Relaxed structures: Pm-3m RuAl(100) on R-3m NaLuS2(10-14)

13 cells of RuAl(100) on 4 of NaLuS2(10-14), with [02-3] along [4-40-1]; the film is strained by +4.2% and +1.8% in the plane and −2.3% along its normal. The learned potential PET-MAD placed the film on the substrate, for up to three pairs of terminations. DFT then relaxed up to 6 Å on each side of the interface, with the rest of the substrate held and the rest of the film rigid, and the same atoms of each slab alone.

The interface (52 Al, 28 Lu, 28 Na, 52 Ru and 56 S atoms), relaxed in r2SCAN+rVV10:
216
Lattice="7.7297 7.9165 0 -7.7297 7.9165 0 0 0 43.2" pbc="T T F"
S -5.793 6.633 7.176
S -1.929 6.633 7.176
S 1.936 6.633 7.176
S 5.801 6.633 7.176
Na -3.861 4.527 7.293
Na 0.004 4.527 7.293
Na 3.869 4.527 7.293
Na 0.004 12.443 7.293
S -1.93 2.329 7.404
S 1.935 2.329 7.404
S -1.93 10.246 7.404
S 1.935 10.246 7.404
Lu 0.002 0.44 7.504
Lu -3.863 8.357 7.504
Lu 0.002 8.357 7.504
Lu 3.867 8.357 7.504
S 0.001 0.579 10.073
Lu -1.932 2.466 10.076
Lu 1.933 2.466 10.076
Na -5.797 6.379 10.057
Na -1.933 6.379 10.057
Na 1.932 6.379 10.057
Na 5.797 6.378 10.057
S -3.864 8.496 10.073
S 0.001 8.496 10.073
S 3.866 8.496 10.073
Lu -1.932 10.383 10.076
Lu 1.933 10.383 10.076
S -3.864 4.301 10.173
S 0.001 4.301 10.173
S 3.865 4.301 10.173
S 0 12.217 10.173
S -1.932 2.478 12.771
S 1.932 2.478 12.771
S -1.932 10.394 12.771
S 1.932 10.394 12.771
Na 0 0.369 12.859
Lu -3.865 4.328 12.859
Lu 0 4.328 12.859
Lu 3.865 4.328 12.859
S -5.797 6.177 12.948
S -1.932 6.177 12.948
S 1.932 6.177 12.948
S 5.797 6.177 12.948
Na -3.865 8.286 12.859
Na 0 8.286 12.859
Na 3.865 8.286 12.859
Lu 0 12.244 12.859
S -3.865 4.365 15.536
S 0 4.365 15.536
S 3.865 4.365 15.536
S 0 12.281 15.536
Na -1.932 2.256 15.624
Na 1.932 2.256 15.624
Lu -5.797 6.214 15.624
Lu -1.932 6.214 15.624
Lu 1.932 6.214 15.624
Lu 5.797 6.214 15.624
Na -1.932 10.173 15.624
Na 1.932 10.173 15.624
S 0 0.148 15.712
S -3.865 8.064 15.712
S 0 8.064 15.712
S 3.865 8.064 15.712
S -5.797 6.252 18.3
S -1.932 6.252 18.3
S 1.932 6.252 18.3
S 5.797 6.252 18.3
Lu 0 0.185 18.389
Na -3.865 4.143 18.389
Na 0 4.143 18.389
Na 3.865 4.143 18.389
Lu -3.865 8.101 18.389
Lu 0 8.101 18.389
Lu 3.865 8.101 18.389
Na 0 12.06 18.389
S -1.932 2.034 18.477
S 1.932 2.034 18.477
S -1.932 9.951 18.477
S 1.932 9.951 18.477
S -0.043 0.227 21.028
S -3.859 8.093 21.02
Lu 1.955 2.064 21.106
Na -1.897 6.01 21.141
S 0.018 8.145 21.064
S 3.888 8.169 21.055
Lu -1.96 10 21.136
Lu -1.919 2.12 21.173
S 0.022 3.919 21.215
Na -5.847 6.027 21.158
Na 1.945 6.024 21.168
Na 5.792 5.975 21.172
Lu 1.934 9.999 21.196
S -3.883 11.837 21.299
S 0.006 11.81 21.259
S 3.857 11.855 21.314
Na 3.988 7.803 23.688
S -5.793 9.803 23.674
S -2.016 9.89 23.719
Na 0.005 15.809 23.723
Na -3.902 7.885 23.777
Na -0.167 7.904 23.834
Lu 0.242 3.859 23.875
Lu -0.114 11.704 23.942
S -1.86 2.185 23.991
Lu -3.928 4.197 24.001
S 1.999 10.022 24.007
S -1.762 5.672 24.147
S 1.901 5.91 24.084
Lu -3.934 11.681 24.082
S 1.675 13.77 24.134
S -1.883 13.627 24.151
Ru -1.615 3.858 25.909
Ru -0.128 13.698 25.943
Ru 1.739 7.438 25.991
Ru 6.345 8.88 26.037
Ru -5.545 9.586 26.002
Ru 1.763 4.622 26.105
Ru -2.52 6.633 26.124
Ru -2.489 9.856 26.054
Ru 0.617 10.109 26.062
Ru 4.683 5.292 26.169
Ru -4.885 6.262 26.156
Ru 3.256 10.707 26.152
Ru 3.978 8.11 26.438
Al -6.817 7.7 27.331
Al -1.286 11.728 27.342
Al 0.327 2.705 27.365
Al 1.544 12.204 27.435
Al -0.188 5.593 27.451
Al -3.886 8.318 27.549
Al -0.811 8.617 27.485
Al -4.249 11.193 27.461
Al -3.313 4.805 27.584
Al 5.904 6.848 27.666
Al 2.831 6.12 27.77
Al 2.115 9.301 27.821
Al 5.145 10.069 27.753
Ru -2.037 6.837 28.814
Ru -0.771 0.838 28.935
Ru -5.053 6.268 28.87
Ru 0.967 7.42 28.914
Ru -5.627 9.381 28.94
Ru -0.104 13.545 28.912
Ru -1.368 3.885 28.984
Ru 1.54 4.362 28.98
Ru 4.643 4.996 29.016
Ru 3.991 8.074 29.025
Ru -2.53 9.973 28.961
Ru 0.308 10.515 28.983
Ru 3.311 11.118 29.076
Al -3.197 5.108 30.414
Al -0.222 5.687 30.425
Al 5.804 6.873 30.436
Al -6.747 7.492 30.412
Al -3.788 8.078 30.37
Al -0.825 8.629 30.403
Al -4.366 11.114 30.423
Al 0.363 2.604 30.46
Al 2.75 6.237 30.455
Al 2.124 9.264 30.483
Al 5.178 9.921 30.472
Al -1.351 11.771 30.463
Al 1.561 12.368 30.453
Ru -1.398 3.826 31.874
Ru 1.575 4.435 31.874
Ru 4.548 5.044 31.874
Ru -4.965 6.262 31.874
Ru -1.992 6.871 31.874
Ru 0.981 7.48 31.874
Ru 3.953 8.089 31.874
Ru 6.926 8.698 31.874
Ru -5.56 9.307 31.874
Ru -2.587 9.916 31.874
Ru 0.386 10.525 31.874
Ru 3.359 11.133 31.874
Ru -0.209 13.569 31.874
Al 0.387 2.609 33.277
Al -3.18 5.045 33.277
Al -0.208 5.654 33.277
Al 2.765 6.263 33.277
Al 5.738 6.872 33.277
Al -6.748 7.481 33.277
Al -3.775 8.09 33.277
Al -0.802 8.699 33.277
Al 2.171 9.308 33.277
Al 5.144 9.917 33.277
Al -4.37 11.135 33.277
Al -1.397 11.744 33.277
Al 1.576 12.352 33.277
Ru -1.398 3.825 34.847
Ru 1.575 4.434 34.847
Ru 4.548 5.043 34.847
Ru -4.965 6.261 34.847
Ru -1.992 6.87 34.847
Ru 0.98 7.479 34.847
Ru 3.954 8.088 34.847
Ru 6.926 8.697 34.847
Ru -5.56 9.306 34.847
Ru -2.587 9.915 34.847
Ru 0.386 10.524 34.847
Ru 3.359 11.132 34.847
Ru -0.209 13.568 34.847
Al 0.386 2.61 36.034
Al -3.182 5.046 36.034
Al -0.209 5.655 36.034
Al 2.764 6.264 36.034
Al 5.737 6.873 36.034
Al -6.749 7.482 36.034
Al -3.776 8.091 36.034
Al -0.803 8.7 36.034
Al 2.17 9.309 36.034
Al 5.142 9.918 36.034
Al -4.371 11.136 36.034
Al -1.398 11.745 36.034
Al 1.575 12.354 36.034

The strained slab of Pm-3m RuAl(100) alone (52 Al and 52 Ru atoms), relaxed in r2SCAN+rVV10:
104
Lattice="7.7297 7.9165 0 -7.7297 7.9165 0 0 0 23.04" pbc="T T F"
Ru -0.609 1.157 6.636
Ru -1.636 3.489 6.646
Ru 1.786 4.707 6.615
Ru 4.271 5.252 6.618
Ru -5.057 6.04 6.622
Ru -2.07 7.118 6.598
Ru 1.218 7.228 6.604
Ru 3.749 7.769 6.586
Ru -5.764 9.241 6.597
Ru 0.049 10.8 6.607
Ru 3.559 11.5 6.596
Ru 0.063 13.322 6.59
Ru -2.276 9.708 6.663
Al 5.837 6.895 7.925
Al 2.156 9.386 7.944
Al 0.517 2.786 8.039
Al -0.286 5.645 7.974
Al -6.727 7.431 8.026
Al -3.901 8.046 7.979
Al -0.623 8.591 8.032
Al 4.993 9.746 8.003
Al -4.355 11.056 7.954
Al -1.554 11.869 8.043
Al -3.117 5.203 8.07
Al 1.623 12.303 8.146
Al 2.755 6.27 8.27
Ru -0.78 0.819 9.353
Ru -1.418 3.798 9.373
Ru -1.988 6.92 9.438
Ru 3.949 8.085 9.446
Ru -5.564 9.307 9.422
Ru -2.565 9.878 9.354
Ru 0.36 10.532 9.385
Ru 3.395 11.144 9.414
Ru -0.207 13.574 9.418
Ru 1.584 4.452 9.47
Ru 4.543 5.058 9.459
Ru -4.97 6.262 9.481
Ru 0.992 7.481 9.477
Al 0.377 2.61 10.896
Al -3.157 5.045 10.902
Al -0.237 5.638 10.883
Al 5.764 6.899 10.876
Al -6.768 7.5 10.901
Al -3.774 8.115 10.899
Al -0.802 8.724 10.908
Al 2.169 9.345 10.879
Al 5.16 9.913 10.894
Al -4.348 11.108 10.879
Al -1.4 11.73 10.893
Al 1.567 12.331 10.912
Al 2.774 6.27 10.959
Ru -1.395 3.832 12.326
Ru 1.578 4.441 12.326
Ru 4.551 5.05 12.326
Ru -4.962 6.268 12.326
Ru -1.989 6.877 12.326
Ru 0.983 7.486 12.326
Ru 3.957 8.095 12.326
Ru 6.929 8.704 12.326
Ru -5.557 9.313 12.326
Ru -2.584 9.922 12.326
Ru 0.389 10.531 12.326
Ru 3.362 11.139 12.326
Ru -0.206 13.575 12.326
Al 0.39 2.615 13.729
Al -3.177 5.051 13.729
Al -0.205 5.66 13.729
Al 2.768 6.269 13.729
Al 5.741 6.878 13.729
Al -6.745 7.487 13.729
Al -3.772 8.096 13.729
Al -0.799 8.705 13.729
Al 2.174 9.314 13.729
Al 5.147 9.923 13.729
Al -4.367 11.141 13.729
Al -1.394 11.75 13.729
Al 1.579 12.359 13.729
Ru -1.395 3.831 15.299
Ru 1.578 4.44 15.299
Ru 4.551 5.049 15.299
Ru -4.962 6.267 15.299
Ru -1.989 6.876 15.299
Ru 0.984 7.485 15.299
Ru 3.956 8.094 15.299
Ru 6.929 8.703 15.299
Ru -5.557 9.312 15.299
Ru -2.584 9.921 15.299
Ru 0.389 10.53 15.299
Ru 3.362 11.139 15.299
Ru -0.206 13.574 15.299
Al 0.389 2.616 16.486
Al -3.179 5.052 16.486
Al -0.206 5.661 16.486
Al 2.767 6.27 16.486
Al 5.74 6.879 16.486
Al -6.746 7.488 16.486
Al -3.773 8.097 16.486
Al -0.8 8.706 16.486
Al 2.173 9.315 16.486
Al 5.146 9.924 16.486
Al -4.368 11.142 16.486
Al -1.395 11.751 16.486
Al 1.578 12.36 16.486
